Relaxed structures: Im-3m Ta(110) on I41/a CaWO4(001)

11 cells of Ta(110) on 3 of CaWO4(001), with [1-13] along [100]; the film is strained by +1.4% and −4.4% in the plane and +2.0% along its normal. The learned potential PET-MAD placed the film on the substrate, for up to three pairs of terminations. DFT then relaxed up to 6 Å on each side of the interface, with the rest of the substrate held and the rest of the film rigid, and the same atoms of each slab alone.

The interface (Ca21O84Ta55W21), relaxed in r2SCAN+rVV10:
181
Lattice="5.2217 0 0 0 15.6651 0 0 0 44.8" pbc="T T F"
O 4.329 1.166 7.264
O 0.888 4.069 7.264
O 4.329 6.388 7.264
O 0.888 9.291 7.264
O 4.329 11.61 7.264
O 0.888 14.512 7.264
W 5.217 0.004 8.249
W 5.217 5.226 8.249
W 5.217 10.448 8.249
Ca 2.607 2.612 8.273
Ca 2.607 7.833 8.273
Ca 2.607 13.055 8.273
O 3.929 4.314 9.148
O 3.929 9.536 9.148
O 3.929 14.757 9.148
O 1.287 0.911 9.151
O 1.287 6.133 9.151
O 1.287 11.355 9.151
O 3.968 1.751 10.062
O 1.252 3.473 10.065
O 3.968 6.973 10.062
O 1.252 8.695 10.065
O 3.968 12.194 10.062
O 1.252 13.916 10.065
Ca 2.609 0.001 11.003
W 5.221 2.611 11.012
Ca 2.609 5.222 11.003
W 5.221 7.832 11.012
Ca 2.609 10.444 11.003
W 5.221 13.054 11.012
O 0.816 1.363 11.991
O 4.404 3.86 11.991
O 0.816 6.584 11.991
O 4.404 9.082 11.991
O 0.816 11.806 11.991
O 4.404 14.303 11.991
O 3.429 1.351 12.876
O 1.793 3.871 12.876
O 3.429 6.573 12.876
O 1.793 9.092 12.876
O 3.429 11.795 12.876
O 1.793 14.314 12.876
Ca 0 0 13.854
W 2.611 2.611 13.854
Ca 0 5.222 13.854
W 2.611 7.833 13.854
Ca 0 10.443 13.854
W 2.611 13.054 13.854
O 1.351 1.793 14.832
O 3.87 3.429 14.832
O 1.351 7.014 14.832
O 3.87 8.651 14.832
O 1.351 12.236 14.832
O 3.87 13.872 14.832
O 3.87 0.818 15.69
O 1.351 4.404 15.69
O 3.87 6.04 15.69
O 1.351 9.625 15.69
O 3.87 11.262 15.69
O 1.351 14.847 15.69
W 2.611 0 16.668
Ca 0 2.611 16.668
W 2.611 5.222 16.668
Ca 0 7.833 16.668
W 2.611 10.443 16.668
Ca 0 13.054 16.668
O 1.793 1.26 17.646
O 3.429 3.962 17.646
O 1.793 6.481 17.646
O 3.429 9.184 17.646
O 1.793 11.703 17.646
O 3.429 14.406 17.646
O 4.404 1.26 18.505
O 0.818 3.962 18.505
O 4.404 6.481 18.505
O 0.818 9.184 18.505
O 4.404 11.703 18.505
O 0.818 14.406 18.505
W 0 0 19.483
Ca 2.611 2.611 19.483
W 0 5.222 19.483
Ca 2.611 7.833 19.483
W 0 10.443 19.483
Ca 2.611 13.054 19.483
O 1.26 0.818 20.461
O 3.962 4.404 20.461
O 1.26 6.04 20.461
O 3.962 9.625 20.461
O 1.26 11.262 20.461
O 3.962 14.847 20.461
O 1.339 3.443 21.291
O 3.956 7 21.313
O 1.31 8.673 21.316
O 1.243 13.905 21.275
O 3.908 1.752 21.366
O 3.889 12.259 21.36
W 0.049 2.59 22.194
W 0.015 7.847 22.239
W 5.18 13.118 22.254
Ca 2.534 15.592 22.278
Ca 2.657 5.227 22.414
Ca 2.607 10.456 22.391
O 0.816 1.357 23.226
O 4.536 3.812 23.234
O 0.864 6.639 23.236
O 4.477 9.159 23.174
O 0.782 11.869 23.209
O 4.398 14.404 23.217
O 3.522 6.561 24.245
O 1.771 14.494 24.284
O 3.341 11.792 24.406
O 2.096 4.109 24.474
O 1.917 9.184 24.529
Ca 0.058 5.211 24.949
Ca 0.009 10.498 25.001
Ca 5.17 0.13 25.11
W 2.764 7.804 25.317
W 2.511 13.153 25.254
W 2.079 2.777 25.726
O 3.055 1.177 25.848
O 0.306 2.314 25.818
O 4.409 8.581 25.835
O 0.927 12.37 25.886
O 3.959 14.105 25.955
O 1.43 6.704 26.093
O 4.335 4.367 26.9
Ta 4.338 8.447 27.82
Ta 0.129 2.678 27.903
Ta 1.175 12.574 27.869
Ta 3.547 13.969 27.919
Ta 3.058 1.178 27.954
Ta 2.57 3.981 28.036
Ta 2.059 7.035 28.029
Ta 4.88 5.677 28.284
Ta 1.62 9.787 28.288
Ta 3.93 11.206 28.302
Ta 0.767 15.385 28.423
Ta 1.586 1.928 30.398
Ta 3.979 3.357 30.436
Ta 0.637 7.632 30.444
Ta 4.463 0.517 30.486
Ta 1.112 4.771 30.465
Ta 3.452 6.207 30.532
Ta 3.037 9.061 30.504
Ta 0.177 10.484 30.512
Ta 2.535 11.885 30.51
Ta 4.945 13.322 30.453
Ta 2.139 14.73 30.528
Ta 3.027 1.212 32.864
Ta 0.178 2.636 32.864
Ta 2.552 4.06 32.864
Ta 4.925 5.484 32.864
Ta 2.077 6.909 32.864
Ta 4.451 8.333 32.864
Ta 1.603 9.757 32.864
Ta 3.976 11.181 32.864
Ta 1.128 12.605 32.864
Ta 3.501 14.029 32.864
Ta 0.653 15.453 32.864
Ta 4.45 0.5 35.261
Ta 1.602 1.924 35.261
Ta 3.976 3.348 35.261
Ta 1.127 4.772 35.261
Ta 3.501 6.197 35.261
Ta 0.653 7.621 35.261
Ta 3.026 9.045 35.261
Ta 0.178 10.469 35.261
Ta 2.552 11.893 35.261
Ta 4.925 13.317 35.261
Ta 2.077 14.741 35.261
Ta 3.025 1.216 37.521
Ta 0.177 2.64 37.521
Ta 2.55 4.064 37.521
Ta 4.924 5.489 37.521
Ta 2.076 6.913 37.521
Ta 4.449 8.337 37.521
Ta 1.601 9.761 37.521
Ta 3.974 11.185 37.521
Ta 1.126 12.609 37.521
Ta 3.5 14.033 37.521
Ta 0.652 15.457 37.521

The strained slab of Im-3m Ta(110) alone (Ta55), relaxed in r2SCAN+rVV10:
55
Lattice="5.2217 0 0 0 15.6651 0 0 0 22.4" pbc="T T F"
Ta 3.006 1.193 6.531
Ta 0.158 2.617 6.532
Ta 2.531 4.041 6.531
Ta 4.904 5.465 6.532
Ta 2.057 6.889 6.532
Ta 4.43 8.313 6.532
Ta 1.582 9.737 6.532
Ta 3.955 11.161 6.532
Ta 1.107 12.585 6.532
Ta 3.48 14.01 6.531
Ta 0.632 15.434 6.531
Ta 4.429 0.48 8.829
Ta 1.581 1.905 8.829
Ta 3.955 3.329 8.829
Ta 1.107 4.753 8.829
Ta 3.48 6.177 8.829
Ta 0.632 7.601 8.828
Ta 3.006 9.025 8.829
Ta 0.157 10.449 8.828
Ta 2.531 11.873 8.829
Ta 4.904 13.297 8.828
Ta 2.056 14.721 8.828
Ta 3.006 1.192 11.202
Ta 0.157 2.616 11.202
Ta 2.531 4.04 11.202
Ta 4.904 5.464 11.202
Ta 2.056 6.888 11.202
Ta 4.43 8.312 11.202
Ta 1.581 9.736 11.202
Ta 3.955 11.161 11.202
Ta 1.107 12.585 11.202
Ta 3.48 14.009 11.202
Ta 0.632 15.433 11.202
Ta 4.429 0.48 13.598
Ta 1.581 1.904 13.598
Ta 3.955 3.328 13.598
Ta 1.106 4.752 13.598
Ta 3.48 6.176 13.598
Ta 0.632 7.6 13.598
Ta 3.005 9.024 13.598
Ta 0.157 10.448 13.598
Ta 2.53 11.873 13.598
Ta 4.904 13.297 13.598
Ta 2.056 14.721 13.598
Ta 3.004 1.196 15.858
Ta 0.156 2.62 15.858
Ta 2.529 4.044 15.858
Ta 4.903 5.468 15.858
Ta 2.055 6.892 15.858
Ta 4.428 8.316 15.858
Ta 1.58 9.741 15.858
Ta 3.953 11.165 15.858
Ta 1.105 12.589 15.858
Ta 3.479 14.013 15.858
Ta 0.631 15.437 15.858
